Relaxed point defects in Ba2ZnO3 (C2/c)

Each is one defect in a periodic cell, named by the atoms that it adds and removes. Nearby atoms may have rearranged, and its site needn't be the most stable one. Unless it was free, the lattice is the bulk crystal's, which may come from another functional.

One interstitial N atom (Ba24NO36Zn12, charge -3), relaxed in r2SCAN:
73
Lattice="-8.7734 -5.6882 -0.0256 -8.7734 5.6882 -0.0256 0.7622 0 -12.5602" pbc="T T T"
O -3.802 -1.135 -12.063
O -9.617 -1.099 -11.998
O -6.671 4.623 -12.026
Ba -12.454 -1.165 -11.567
Ba -6.562 -1.16 -11.556
Ba -9.474 4.567 -11.65
O -6.25 -3.726 -10.832
O -9.235 1.982 -10.788
N -3.413 2.029 -10.84
Ba -9.591 -3.331 -10.613
Ba -12.4 2.381 -10.605
Ba -6.549 2.36 -10.64
Zn -15.355 0.064 -10.452
Zn -3.612 0.13 -10.504
Zn -9.507 0.067 -10.433
O -2.374 -1.068 -9.353
O -14.113 -1.042 -9.357
O -8.247 -1.043 -9.363
O -5.335 -0.062 -9.39
O -8.224 -5.615 -9.319
O -11.15 0.112 -9.345
Zn -12.819 0.039 -8.32
Zn -6.976 0.068 -8.315
Zn -1.148 0.066 -8.256
Ba -6.975 -3.309 -8.184
Ba -4.046 2.335 -8.16
Ba -9.88 2.406 -8.151
O -13.129 1.952 -7.967
O -10.159 -3.701 -7.887
O -7.233 1.985 -7.948
Ba -4.079 -1.162 -7.218
Ba -9.896 -1.14 -7.201
Ba -7.006 4.544 -7.178
O -12.66 -1.134 -6.731
O -6.884 -1.057 -6.706
O -9.8 4.621 -6.644
O -7.076 -4.537 -5.837
O -10.074 1.216 -5.827
O -4.108 1.105 -5.746
Ba -12.884 1.15 -5.34
Ba -7.08 1.237 -5.295
Ba -10.019 -4.401 -5.244
O -4.223 -2.074 -4.806
O -9.513 -1.801 -4.656
O -6.815 3.779 -4.575
Ba -6.934 -2.309 -4.385
Ba -12.909 -2.285 -4.284
Zn -4.129 -0.113 -4.208
Zn -15.796 0.014 -4.23
Zn -9.935 0.061 -4.237
Ba -10.071 3.46 -4.171
O -8.653 -5.562 -3.158
O -11.577 0.046 -3.152
O -5.771 0.297 -3.192
O -14.5 1.035 -3.119
O -8.665 1.048 -3.094
O -11.353 -3.805 -3.045
O -2.936 -0.729 -2.837
Zn -1.532 0.308 -2.091
Zn -13.186 0.03 -2.007
Zn -7.311 0.033 -2.031
Ba -10.11 -2.085 -1.878
Ba -7.398 3.355 -1.859
Ba -4.531 -2.326 -1.828
O -7.41 -1.911 -1.66
O -13.534 -1.84 -1.609
O -9.957 3.556 -1.364
Ba -4.312 1.246 -0.988
Ba -7.35 -4.522 -0.903
Ba -10.252 1.185 -0.869
O -10.004 -4.471 -0.41
O -7.248 1.112 -0.389
O -12.991 1.179 -0.408

One interstitial N atom (Ba24NO36Zn12, charge -1), loosely relaxed in r2SCAN:
73
Lattice="-8.7734 -5.6882 -0.0256 -8.7734 5.6882 -0.0256 0.7622 0 -12.5602" pbc="T T T"
O -9.616 -1.157 -12.168
O -3.839 -1.112 -12.177
O -6.679 4.607 -12.163
Ba -6.625 -1.164 -11.662
Ba -12.4 -1.121 -11.702
Ba -9.515 4.477 -11.565
O -9.07 1.87 -10.955
O -3.529 2.104 -11.041
O -6.363 -3.725 -10.942
Ba -9.559 -3.422 -10.663
Zn -3.756 0.17 -10.685
Ba -12.517 2.268 -10.706
Ba -6.483 2.359 -10.685
Zn -15.308 0.033 -10.559
Zn -9.462 -0.014 -10.555
O -13.996 -1.062 -9.51
N -2.332 -0.236 -9.452
O -5.363 -0.018 -9.542
O -11.103 0.059 -9.475
O -2.33 -1.71 -9.446
O -8.22 -1.071 -9.425
O -16.848 0.007 -9.38
Zn -12.741 -0.005 -8.393
Zn -6.917 0.034 -8.377
Ba -6.958 -3.327 -8.226
Zn -0.92 0.168 -8.2
Ba -9.706 2.262 -8.234
Ba -3.887 2.276 -8.241
O -13.143 1.876 -7.987
O -7.081 1.964 -7.972
O -9.928 -3.587 -7.859
Ba -3.929 -1.209 -7.353
Ba -9.819 -1.122 -7.235
Ba -6.822 4.528 -7.246
O -12.603 -1.148 -6.775
O -6.783 -1.082 -6.746
O -9.618 4.577 -6.735
O -4.095 1.135 -5.884
O -7.057 -4.55 -5.838
O -9.996 1.169 -5.83
Ba -12.776 1.204 -5.404
Ba -6.893 1.205 -5.368
Ba -9.815 -4.477 -5.322
O -9.545 -1.906 -4.613
O -3.7 -1.933 -4.649
O -6.605 3.774 -4.599
Ba -12.756 -2.316 -4.421
Ba -6.914 -2.299 -4.411
Ba -9.853 3.39 -4.403
Zn -15.684 -0.002 -4.259
Zn -3.985 -0.023 -4.292
Zn -9.827 0.013 -4.238
O -17.334 -0.003 -3.161
O -11.487 -0.031 -3.189
O -5.646 -0.002 -3.214
O -2.717 1.049 -3.165
O -14.416 1.111 -3.196
O -8.557 1.112 -3.173
Zn -13.141 0.015 -2.131
Zn -7.287 -0.001 -2.108
Ba -10.225 -2.322 -1.958
Zn -1.456 -0.026 -2.034
Ba -4.355 -2.298 -1.949
Ba -7.297 3.385 -1.938
O -13.439 -1.904 -1.767
O -7.602 -1.913 -1.751
O -10.509 3.751 -1.705
Ba -7.313 -4.479 -0.983
Ba -10.199 1.203 -0.974
Ba -4.39 1.215 -1.023
O -10.112 -4.556 -0.469
O -7.144 1.139 -0.508
O -12.975 1.173 -0.543

One interstitial N atom (Ba24NO36Zn12, charge +1, atomic moments summing to 1.6 μB), loosely relaxed in r2SCAN:
73
Lattice="-8.7734 -5.6882 -0.0256 -8.7734 5.6882 -0.0256 0.7622 0 -12.5602" pbc="T T T"
O -6.723 4.584 -12.173
O -9.594 -1.125 -12.149
O -3.724 -1.115 -12.119
Ba -9.435 4.483 -11.753
Ba -12.397 -1.162 -11.692
Ba -6.631 -1.176 -11.669
O -3.422 2.045 -10.961
O -6.377 -3.742 -10.929
O -9.139 1.941 -10.935
Ba -9.488 -3.359 -10.698
Zn -3.855 0.202 -10.747
Ba -12.534 2.228 -10.741
Ba -6.539 2.377 -10.689
Zn -15.337 0.025 -10.576
Zn -9.475 0.038 -10.548
O -14.03 -1.015 -9.505
O -5.246 -0.058 -9.458
O -11.113 0.063 -9.466
O -8.2 5.63 -9.456
O -2.339 -1.615 -9.44
O -8.196 -1.017 -9.433
N -2.336 -0.343 -9.442
Zn -12.754 0.039 -8.387
Zn -6.883 0.021 -8.366
Ba -6.909 -3.313 -8.221
Ba -9.687 2.229 -8.191
Ba -3.96 2.33 -8.212
Zn -0.817 0.203 -8.141
O -13.084 1.942 -7.997
O -7.071 1.942 -7.982
O -10.026 -3.642 -7.949
Ba -9.825 -1.159 -7.24
Ba -4.012 -1.206 -7.158
Ba -6.818 4.512 -7.244
O -12.629 -1.124 -6.786
O -9.721 4.576 -6.791
O -6.723 -1.104 -6.74
O -7.089 -4.559 -5.883
O -4.1 1.135 -5.863
O -9.952 1.138 -5.847
Ba -12.751 1.188 -5.381
Ba -9.843 -4.46 -5.297
Ba -6.898 1.192 -5.338
O -9.551 -1.915 -4.622
O -3.708 -1.923 -4.609
O -6.63 3.765 -4.638
Ba -12.778 -2.302 -4.416
Ba -6.933 -2.325 -4.382
Ba -9.846 3.377 -4.402
Zn -15.687 -0.008 -4.297
Zn -9.819 0.001 -4.235
Zn -3.972 0.001 -4.245
O -17.339 0 -3.207
O -11.487 -0.011 -3.186
O -5.629 0 -3.179
O -14.416 1.089 -3.22
O -8.557 1.095 -3.152
O -2.713 1.099 -3.163
Zn -13.151 0 -2.131
Zn -7.277 -0.002 -2.087
Zn -1.445 0.003 -2.086
Ba -10.201 -2.301 -1.959
Ba -4.361 -2.311 -1.95
Ba -7.273 3.364 -1.969
O -13.427 -1.916 -1.751
O -7.574 -1.917 -1.717
O -10.496 3.769 -1.744
Ba -4.362 1.227 -1.055
Ba -7.306 -4.492 -1.013
Ba -10.225 1.189 -0.992
O -10.106 -4.554 -0.49
O -13.028 1.14 -0.523
O -7.115 1.13 -0.469

One interstitial N atom (Ba24NO36Zn12, charge +3), loosely relaxed in r2SCAN:
73
Lattice="-8.7734 -5.6882 -0.0256 -8.7734 5.6882 -0.0256 0.7622 0 -12.5602" pbc="T T T"
O -6.333 4.356 -12.554
O -9.447 -1.132 -12.089
O -3.719 -1.068 -12.139
Ba -9.606 4.453 -11.663
Ba -6.531 -1.156 -11.627
Ba -11.973 -1.146 -11.389
O -6.317 -3.772 -10.933
O -9.136 1.93 -10.911
O -3.184 1.934 -10.882
Ba -9.309 -3.459 -10.689
Ba -12.462 2.364 -10.642
Zn -3.593 0.049 -10.494
Ba -6.539 2.309 -10.549
Zn -9.312 0.045 -10.443
Zn -15.203 0.161 -10.295
O -13.973 -1.083 -9.562
O -8.167 5.448 -9.567
O -5.272 0.106 -9.467
O -8.137 -1.1 -9.402
O -2.361 -1.084 -9.424
O -11.026 0.091 -9.365
Zn -12.738 0.01 -8.355
Zn -1.031 -0.02 -8.373
Zn -6.895 0.019 -8.335
Ba -9.831 2.334 -8.251
Ba -3.868 2.287 -8.207
Ba -6.991 -3.307 -8.098
O -9.985 -3.792 -8.029
O -13.141 1.9 -8.034
O -7.232 1.917 -7.954
Ba -4.028 -1.18 -7.254
Ba -9.826 -1.189 -7.224
Ba -6.893 4.463 -7.215
O -12.663 -1.17 -6.79
O -9.696 4.556 -6.78
O -6.755 -1.112 -6.724
O -4.112 1.11 -5.87
O -7.041 -4.584 -5.841
O -10.171 1.08 -5.82
Ba -12.909 1.148 -5.454
Ba -9.852 -4.522 -5.366
Ba -6.969 1.152 -5.375
O -9.605 -1.987 -4.636
O -3.864 -1.925 -4.621
Ba -10.136 3.355 -4.579
O -6.604 3.751 -4.598
Ba -12.789 -2.375 -4.472
Ba -6.932 -2.314 -4.386
Zn -15.707 -0.021 -4.255
Zn -9.983 -0.104 -4.249
Zn -4.042 0.018 -4.23
O -8.588 -5.673 -3.184
O -8.695 0.909 -3.176
O -14.428 1.135 -3.196
O -5.676 0.078 -3.136
O -2.782 1.074 -3.084
O -11.591 -0.39 -3.018
Ba -7.807 3.19 -2.351
Zn -7.312 -0.028 -2.078
Zn -1.473 -0.039 -2.08
Zn -13.115 0.249 -2.118
Ba -10.061 -2.415 -1.963
Ba -4.389 -2.226 -1.928
O -10.495 3.703 -1.781
O -7.491 -1.943 -1.684
O -14.205 -1.714 -1.363
Ba -7.279 -4.459 -1.017
Ba -10.238 1.116 -0.913
Ba -4.438 1.208 -0.886
O -9.959 -4.666 -0.466
O -7.211 1.182 -0.504
O -13.035 1.081 -0.41
N -6.039 3.666 -0.22

One interstitial N atom (Ba24NO36Zn12, charge -2, atomic moments summing to 0.8 μB), relaxed in r2SCAN:
73
Lattice="-8.7734 -5.6882 -0.0256 -8.7734 5.6882 -0.0256 0.7622 0 -12.5602" pbc="T T T"
O -9.641 -1.064 -12.172
O -3.66 -1.043 -12.152
O -6.676 4.576 -12.213
Ba -12.411 -1.149 -11.661
Ba -9.588 4.572 -11.655
Ba -6.521 -1.119 -11.567
O -6.407 -3.825 -11.053
O -3.137 2.025 -10.974
O -9.33 1.99 -10.914
Ba -9.387 -3.303 -10.69
Zn -15.35 -0.002 -10.602
Ba -12.503 2.371 -10.626
Ba -6.728 2.436 -10.623
Zn -9.519 0.065 -10.535
Zn -3.699 0.071 -10.472
O -14.049 -1.021 -9.467
O -8.238 -0.971 -9.458
O -8.191 5.612 -9.474
O -5.267 -1.724 -9.447
O -2.31 -0.968 -9.423
O -11.133 -0.097 -9.429
N -5.275 0.565 -9.439
Zn -6.855 0.074 -8.41
Ba -6.814 -3.314 -8.284
Zn -12.747 -0.003 -8.328
Zn -1.034 0.067 -8.343
Ba -3.822 2.439 -8.259
Ba -9.941 2.383 -8.213
O -10 -3.696 -7.99
O -12.91 1.862 -7.857
O -7.416 2.017 -7.906
Ba -4.03 -1.118 -7.315
Ba -9.735 -1.117 -7.249
Ba -6.913 4.537 -7.247
O -12.656 -1.112 -6.691
O -6.888 -1.041 -6.731
O -9.682 4.624 -6.732
O -4.127 1.197 -5.852
O -7.064 -4.513 -5.837
O -10.015 1.162 -5.826
Ba -9.844 -4.452 -5.382
Ba -6.946 1.245 -5.398
Ba -12.766 1.213 -5.346
O -9.556 -1.897 -4.602
O -3.742 -1.892 -4.581
O -6.644 3.796 -4.611
Ba -12.795 -2.304 -4.388
Ba -6.919 -2.27 -4.409
Ba -9.884 3.406 -4.399
Zn -15.7 0.027 -4.275
Zn -4.011 0.035 -4.255
Zn -9.845 0.021 -4.231
O 0.17 -0.007 -3.183
O -5.657 0.056 -3.159
O -14.431 1.108 -3.187
O -8.579 1.123 -3.162
O -2.733 1.121 -3.157
O -11.484 -0.006 -3.138
Zn -13.16 0.027 -2.099
Zn -7.304 0.035 -2.064
Zn -1.468 0.02 -2.087
Ba -7.292 3.386 -1.954
Ba -10.206 -2.283 -1.943
Ba -4.392 -2.27 -1.914
O -13.447 -1.89 -1.734
O -7.571 -1.893 -1.74
O -10.529 3.79 -1.74
Ba -7.321 -4.477 -1.001
Ba -10.244 1.233 -0.964
Ba -4.366 1.248 -0.919
O -10.072 -4.527 -0.516
O -13.021 1.176 -0.512
O -7.189 1.197 -0.468

One interstitial N atom (Ba24NO36Zn12, atomic moments summing to 0.8 μB), loosely relaxed in r2SCAN:
73
Lattice="-8.7734 -5.6882 -0.0256 -8.7734 5.6882 -0.0256 0.7622 0 -12.5602" pbc="T T T"
O -9.602 -1.136 -12.15
O -3.786 -1.115 -12.17
O -6.72 4.591 -12.164
Ba -6.6 -1.163 -11.661
Ba -12.404 -1.129 -11.69
Ba -9.489 4.471 -11.678
O -3.481 2.089 -11.017
O -6.386 -3.734 -10.929
O -9.101 1.917 -10.947
Ba -9.532 -3.383 -10.687
Zn -3.749 0.185 -10.735
Ba -12.536 2.251 -10.726
Ba -6.502 2.366 -10.692
Zn -15.352 0.028 -10.565
Zn -9.464 0.027 -10.55
O -14.034 -1.025 -9.504
O -5.242 -0.026 -9.491
O -11.109 0.063 -9.469
O -2.336 -1.679 -9.443
O -8.187 -1.022 -9.435
N -2.336 -0.323 -9.444
O -8.198 5.665 -9.424
Zn -12.755 0.018 -8.389
Zn -6.859 0.025 -8.379
Ba -6.943 -3.324 -8.22
Zn -0.921 0.183 -8.154
Ba -9.684 2.25 -8.207
Ba -3.915 2.305 -8.225
O -13.118 1.909 -7.99
O -7.06 1.95 -7.985
O -9.966 -3.601 -7.896
Ba -6.846 4.526 -7.251
Ba -3.956 -1.22 -7.234
Ba -9.815 -1.13 -7.244
O -12.619 -1.138 -6.784
O -6.724 -1.098 -6.75
O -9.659 4.572 -6.742
O -7.069 -4.556 -5.854
O -4.095 1.13 -5.875
O -9.979 1.157 -5.836
Ba -12.769 1.186 -5.392
Ba -6.896 1.199 -5.36
Ba -9.823 -4.461 -5.304
O -9.537 -1.908 -4.618
O -3.703 -1.931 -4.63
O -6.619 3.766 -4.624
Ba -12.768 -2.311 -4.419
Ba -6.913 -2.313 -4.395
Ba -9.845 3.379 -4.394
Zn -15.685 -0.011 -4.275
Zn -3.979 -0.013 -4.27
Zn -9.824 0.005 -4.238
O -17.335 -0.002 -3.178
O -11.488 -0.028 -3.186
O -5.641 0.002 -3.202
O -14.418 1.096 -3.205
O -8.558 1.103 -3.166
O -2.716 1.07 -3.163
Zn -13.146 0.008 -2.127
Zn -7.286 -0.002 -2.101
Zn -1.455 -0.021 -2.062
Ba -10.214 -2.312 -1.955
Ba -4.365 -2.308 -1.956
Ba -7.294 3.375 -1.954
O -13.441 -1.907 -1.754
O -7.589 -1.914 -1.728
O -10.506 3.752 -1.721
Ba -7.313 -4.487 -0.992
Ba -10.209 1.187 -0.982
Ba -4.384 1.228 -1.047
O -10.115 -4.562 -0.481
O -7.135 1.135 -0.492
O -13 1.162 -0.532

One interstitial N atom (Ba24NO36Zn12, charge +2, atomic moments summing to 0.8 μB), relaxed in r2SCAN:
73
Lattice="-8.7734 -5.6882 -0.0256 -8.7734 5.6882 -0.0256 0.7622 0 -12.5602" pbc="T T T"
O -9.664 -1.089 -12.172
O -3.695 -1.002 -12.096
O -6.767 4.605 -12.138
Ba -6.409 -1.072 -11.663
Ba -9.534 4.526 -11.719
Ba -12.318 -1.188 -11.61
Ba -8.919 -3.292 -10.963
O -6.243 -3.728 -10.934
O -9.204 1.955 -10.942
Ba -12.389 2.275 -10.687
Ba -6.71 2.396 -10.698
Zn -15.311 0.039 -10.56
Zn -9.474 0.03 -10.546
Zn -3.609 -0.147 -10.354
O -2.821 1.8 -10.397
O -8.167 -1.025 -9.471
O -11.132 0.158 -9.463
O -5.265 0.175 -9.458
O -8.216 -5.506 -9.431
N -11.062 -3.161 -9.385
O -2.352 -1.297 -9.427
O -14.087 -1.031 -9.449
Zn -1.075 -0.18 -8.489
Zn -12.783 0.029 -8.373
Zn -6.943 0.039 -8.355
O -10.64 -3.943 -8.342
Ba -6.78 -3.294 -8.192
Ba -9.869 2.265 -8.224
O -13.058 1.953 -7.978
O -7.24 1.96 -7.957
Ba -4.558 2.39 -7.947
Ba -9.94 -1.188 -7.309
Ba -3.953 -1.168 -7.166
Ba -7.056 4.613 -7.218
O -6.721 -1.085 -6.752
O -9.768 4.65 -6.776
O -12.602 -1.089 -6.746
O -7.144 -4.508 -5.875
O -9.99 1.082 -5.888
O -4.183 1.144 -5.785
Ba -12.775 1.191 -5.364
Ba -9.913 -4.483 -5.338
Ba -6.999 1.175 -5.306
O -9.563 -1.937 -4.691
O -6.687 3.774 -4.664
O -3.722 -1.913 -4.585
Ba -6.939 -2.311 -4.385
Ba -9.873 3.358 -4.398
Ba -12.842 -2.291 -4.346
Zn -15.722 0.007 -4.296
Zn -9.868 -0.031 -4.271
Zn -4.023 -0.003 -4.2
O -11.512 -0.036 -3.179
O 0.149 0.028 -3.221
O -14.425 1.046 -3.205
O -2.739 1.115 -3.156
O -5.625 0.024 -3.072
O -8.596 1.043 -3.15
Zn -13.154 -0.031 -2.087
Zn -7.305 0.006 -2.055
Zn -1.461 -0.005 -2.104
Ba -10.184 -2.288 -2.014
Ba -4.377 -2.327 -1.93
Ba -7.304 3.377 -1.946
O -13.457 -1.936 -1.663
O -7.564 -1.916 -1.658
O -10.528 3.772 -1.74
Ba -7.247 -4.513 -1.025
Ba -10.249 1.183 -0.993
Ba -4.338 1.214 -1.002
O -10.095 -4.543 -0.546
O -13.036 1.083 -0.466
O -7.106 1.181 -0.452

One interstitial Mg atom (Ba24MgO36Zn12, charge +2), relaxed in r2SCAN:
73
Lattice="-8.7734 -5.6882 -0.0256 -8.7734 5.6882 -0.0256 0.7622 0 -12.5602" pbc="T T T"
O -3.74 -1.088 -12.152
O -9.745 -1.294 -12.114
O -6.701 4.647 -12.093
Ba -9.533 4.582 -11.658
Ba -6.52 -1.148 -11.642
Ba -12.653 -0.974 -11.452
O -3.107 2.071 -11.084
O -9.293 1.912 -10.939
O -6.277 -3.726 -10.817
Zn -3.58 0.162 -10.599
Ba -12.383 2.417 -10.632
Ba -6.71 2.359 -10.633
Zn -9.546 -0.023 -10.53
Zn -15.389 0.058 -10.463
Ba -9.172 -3.367 -10.352
O -5.255 0.223 -9.56
O -8.173 -1.019 -9.48
O -2.388 -0.977 -9.467
O -11.166 0.014 -9.424
O -8.239 5.642 -9.386
O -14.135 -0.999 -9.318
Zn -6.867 0.045 -8.398
Zn -12.774 0.038 -8.276
Zn -1.117 0.009 -8.308
Ba -9.876 2.344 -8.221
Ba -3.961 2.381 -8.223
Ba -6.75 -3.388 -8.07
O -10.127 -3.742 -7.955
O -7.257 1.938 -7.998
O -12.973 1.969 -7.937
Ba -9.809 -1.144 -7.258
Ba -3.953 -1.12 -7.243
Ba -6.968 4.48 -7.174
O -6.673 -1.111 -6.811
O -12.615 -1.138 -6.697
O -9.759 4.589 -6.72
O -10.015 1.182 -5.875
O -4.169 1.164 -5.889
O -7.001 -4.598 -5.782
Ba -9.83 -4.465 -5.393
Ba -6.993 1.185 -5.402
Ba -12.749 1.138 -5.309
O -9.36 -1.838 -4.745
O -3.768 -1.946 -4.597
O -6.711 3.734 -4.477
Ba -12.874 -2.364 -4.379
Ba -6.775 -2.31 -4.429
Ba -9.896 3.408 -4.39
Zn -9.839 0.049 -4.298
Zn -4.026 -0.017 -4.304
Zn -15.707 -0.019 -4.176
O -5.74 0.005 -3.288
O -11.438 -0.153 -3.166
O -8.634 1.146 -3.158
O -2.767 1.063 -3.215
O -8.589 -5.49 -3.065
O -14.335 0.865 -3.051
Ba -9.965 -2.337 -2.319
Zn -7.391 -0.003 -2.168
Zn -13.007 -0.15 -1.972
Zn -1.52 0.074 -2.048
Ba -4.299 -2.41 -1.916
Ba -7.45 3.408 -1.881
O -7.465 -1.911 -1.734
O -10.441 3.817 -1.678
O -12.951 -2.091 -1.374
Ba -4.649 0.984 -1.163
Ba -7.241 -4.451 -0.936
Ba -10.232 1.121 -0.927
O -10.365 -4.339 -0.482
O -7.272 1.122 -0.503
O -12.981 1.117 -0.434
Mg -11.6 -2.844 -0.049

One interstitial Mg atom (Ba24MgO36Zn12), relaxed in r2SCAN:
73
Lattice="-8.7734 -5.6882 -0.0256 -8.7734 5.6882 -0.0256 0.7622 0 -12.5602" pbc="T T T"
O -9.668 -1.149 -12.176
O -6.722 4.614 -12.194
O -3.576 -0.94 -12.013
Ba -12.541 -1.074 -11.714
Ba -9.613 4.4 -11.665
Ba -6.978 -1.31 -11.622
Mg -4.652 0.546 -11.429
O -3.681 2.18 -11.159
O -9.109 1.853 -11.05
O -6.642 -3.736 -10.901
Ba -9.727 -3.427 -10.7
Ba -12.73 2.202 -10.699
Zn -15.507 0.045 -10.558
Zn -9.601 0.027 -10.556
Ba -6.704 2.543 -10.587
Zn -3.032 -0.334 -9.842
O -5.266 -0.06 -9.684
O -14.148 -0.976 -9.499
O -11.226 0.053 -9.492
O -8.329 5.409 -9.451
O -8.278 -0.909 -9.382
O -11.299 3.582 -9.406
Zn -12.844 0 -8.366
Zn -6.816 0.034 -8.408
Zn -1.195 0.115 -8.365
Ba -4.025 2.301 -8.256
Ba -7.108 -3.331 -8.192
Ba -9.687 2.24 -8.232
O -6.952 1.962 -7.973
O -9.876 -3.593 -7.909
O -13.34 1.817 -7.893
Ba -3.979 -1.347 -7.177
Ba -9.889 -1.113 -7.243
Ba -6.948 4.562 -7.243
O -12.612 -1.153 -6.773
O -6.705 -1.098 -6.788
O -9.766 4.61 -6.789
O -4.145 1.106 -5.899
O -7.134 -4.563 -5.809
O -9.934 1.188 -5.78
Ba -9.802 -4.47 -5.421
Ba -12.78 1.164 -5.367
Ba -6.907 1.18 -5.366
O -9.474 -1.885 -4.627
O -3.753 -1.945 -4.571
O -6.649 3.737 -4.622
Ba -12.795 -2.336 -4.479
Ba -6.879 -2.314 -4.42
Ba -9.875 3.418 -4.404
Zn -15.693 -0.035 -4.26
Zn -3.966 -0.008 -4.295
Zn -9.786 0.021 -4.217
O -2.609 1.05 -3.271
O -11.482 -0.077 -3.209
O -14.434 1.125 -3.235
O -5.585 0.113 -3.145
O -8.513 5.568 -3.093
O -8.523 1.044 -3.019
Zn -13.166 0.033 -2.183
Zn -1.414 -0.046 -2.071
Ba -10.143 -2.283 -2.036
Zn -7.181 -0.007 -1.987
Ba -4.413 -2.215 -1.884
Ba -7.279 3.303 -1.927
O -13.467 -1.873 -1.816
O -7.531 -1.918 -1.701
O -10.559 3.745 -1.742
Ba -4.128 1.37 -1.216
Ba -7.337 -4.53 -1.015
Ba -10.352 1.196 -1.013
O -13.049 1.206 -0.597
O -10.151 -4.541 -0.527
O -6.797 0.958 -0.249

One interstitial Mg atom (Ba24MgO36Zn12, charge +1, atomic moments summing to 0.6 μB), loosely relaxed in r2SCAN:
73
Lattice="-8.7734 -5.6882 -0.0256 -8.7734 5.6882 -0.0256 0.7622 0 -12.5602" pbc="T T T"
O -9.634 -1.151 -12.174
O -6.714 4.592 -12.175
O -3.685 -0.867 -11.995
Ba -12.551 -1.114 -11.698
Ba -9.591 4.483 -11.703
Ba -6.938 -1.387 -11.638
Mg -4.829 0.649 -11.543
O -3.619 2.077 -11.099
O -9.289 1.906 -10.978
O -6.423 -3.764 -10.879
Ba -9.693 -3.407 -10.679
Ba -12.521 2.271 -10.653
Zn -15.441 0.031 -10.553
Zn -9.595 0.013 -10.559
Ba -6.852 2.553 -10.533
Zn -3.243 -0.178 -10.038
O -5.31 0.051 -9.728
O -14.153 -1.032 -9.452
O -11.222 -0.005 -9.487
O -8.321 5.479 -9.497
O -8.281 -0.984 -9.412
O -2.349 -1.683 -9.304
Zn -12.845 0 -8.369
Zn -6.866 0.005 -8.417
Zn -1.179 -0.037 -8.38
Ba -7.03 -3.387 -8.206
Ba -9.796 2.207 -8.182
Ba -4.073 2.339 -8.237
O -10.028 -3.729 -7.982
O -13.191 1.883 -7.965
O -7.09 1.919 -7.963
Ba -9.88 -1.185 -7.245
Ba -6.973 4.522 -7.212
Ba -3.997 -1.28 -7.15
O -12.611 -1.142 -6.772
O -6.697 -1.136 -6.818
O -9.744 4.561 -6.752
O -4.165 1.112 -5.887
O -7.089 -4.57 -5.831
O -9.955 1.137 -5.803
Ba -9.793 -4.504 -5.428
Ba -12.765 1.161 -5.369
Ba -6.917 1.161 -5.36
O -9.475 -1.906 -4.641
O -3.763 -1.94 -4.576
O -6.632 3.73 -4.624
Ba -12.786 -2.325 -4.466
Ba -6.876 -2.327 -4.423
Ba -9.874 3.383 -4.377
Zn -15.67 -0.037 -4.259
Zn -3.965 -0.005 -4.279
Zn -9.794 0 -4.225
O -2.592 1.056 -3.278
O -11.472 -0.055 -3.185
O -14.411 1.108 -3.219
O -5.569 0.113 -3.11
O -8.526 1.039 -3.051
O -8.498 5.569 -3.113
Zn -13.143 0.024 -2.143
Zn -1.379 -0.035 -2.089
Ba -10.117 -2.275 -2.034
Zn -7.204 -0.02 -2.017
Ba -4.421 -2.24 -1.896
Ba -7.249 3.298 -1.931
O -13.435 -1.891 -1.785
O -7.508 -1.932 -1.708
O -10.573 3.766 -1.728
Ba -4.081 1.347 -1.232
Ba -7.291 -4.548 -1.005
Ba -10.317 1.196 -0.996
O -10.123 -4.533 -0.53
O -13.044 1.19 -0.54
O -6.962 1.018 -0.276

One interstitial Ni atom (Ba24NiO36Zn12, charge +2, atomic moments summing to 1.9 μB), loosely relaxed in r2SCAN:
73
Lattice="-8.7734 -5.6882 -0.0256 -8.7734 5.6882 -0.0256 0.7622 0 -12.5602" pbc="T T T"
O -9.643 -1.134 -12.209
O -3.701 -1.012 -12.086
O -6.735 4.565 -12.128
Ba -12.556 -1.139 -11.803
Ba -9.528 4.511 -11.686
Ba -6.406 -1.101 -11.649
Ba -8.96 -3.375 -10.968
O -6.205 -3.759 -10.941
O -9.433 1.825 -10.794
O -3.131 2.029 -10.75
Ba -6.739 2.35 -10.659
Ba -12.349 2.362 -10.744
Zn -15.325 0.023 -10.55
Zn -9.488 -0.122 -10.536
Zn -3.582 0.085 -10.427
Ni -11.13 -2.634 -9.453
O -8.122 -1.079 -9.475
O -11.127 -0.775 -9.454
O -8.221 -5.558 -9.448
O -14.133 -1.079 -9.433
O -2.354 -1.078 -9.428
O -5.26 0.129 -9.434
Zn -12.767 -0.121 -8.372
Zn -6.93 0.023 -8.359
Zn -1.125 0.084 -8.429
Ba -6.744 -3.339 -8.225
Ba -9.906 2.362 -8.164
O -10.351 -3.66 -8.133
O -12.823 1.826 -8.114
O -7.277 1.93 -7.942
Ba -4.524 2.314 -7.915
Ba -3.953 -1.177 -7.197
Ba -7.076 4.587 -7.235
Ba -9.698 -1.139 -7.106
O -6.746 -1.123 -6.755
O -9.78 4.676 -6.795
O -12.613 -1.133 -6.699
O -7.087 -4.52 -5.904
O -9.97 1.146 -5.831
O -4.193 1.084 -5.778
Ba -9.908 -4.451 -5.367
Ba -12.749 1.16 -5.388
Ba -6.981 1.16 -5.276
O -6.699 3.752 -4.667
O -9.501 -1.893 -4.598
O -3.736 -1.937 -4.606
Ba -12.84 -2.316 -4.352
Ba -6.888 -2.33 -4.367
Ba -9.889 3.398 -4.387
Zn -15.714 -0.008 -4.313
Zn -9.851 0.021 -4.203
Zn -4.018 -0.03 -4.185
O -8.61 -5.665 -3.253
O -11.51 -0.024 -3.175
O -14.433 1.08 -3.245
O -5.635 0.023 -3.07
O -8.585 1.078 -3.104
O -2.736 1.091 -3.149
Zn -13.17 0.021 -2.146
Zn -1.455 -0.032 -2.113
Ba -10.178 -2.317 -1.996
Zn -7.306 -0.011 -2.036
Ba -7.357 3.356 -1.957
Ba -4.355 -2.29 -1.936
O -13.517 -1.894 -1.751
O -7.545 -1.938 -1.656
O -10.508 3.75 -1.717
Ba -7.264 -4.528 -1.046
Ba -10.268 1.16 -0.96
Ba -4.336 1.237 -0.956
O -10.053 -4.604 -0.545
O -13.049 1.146 -0.518
O -7.158 1.167 -0.42
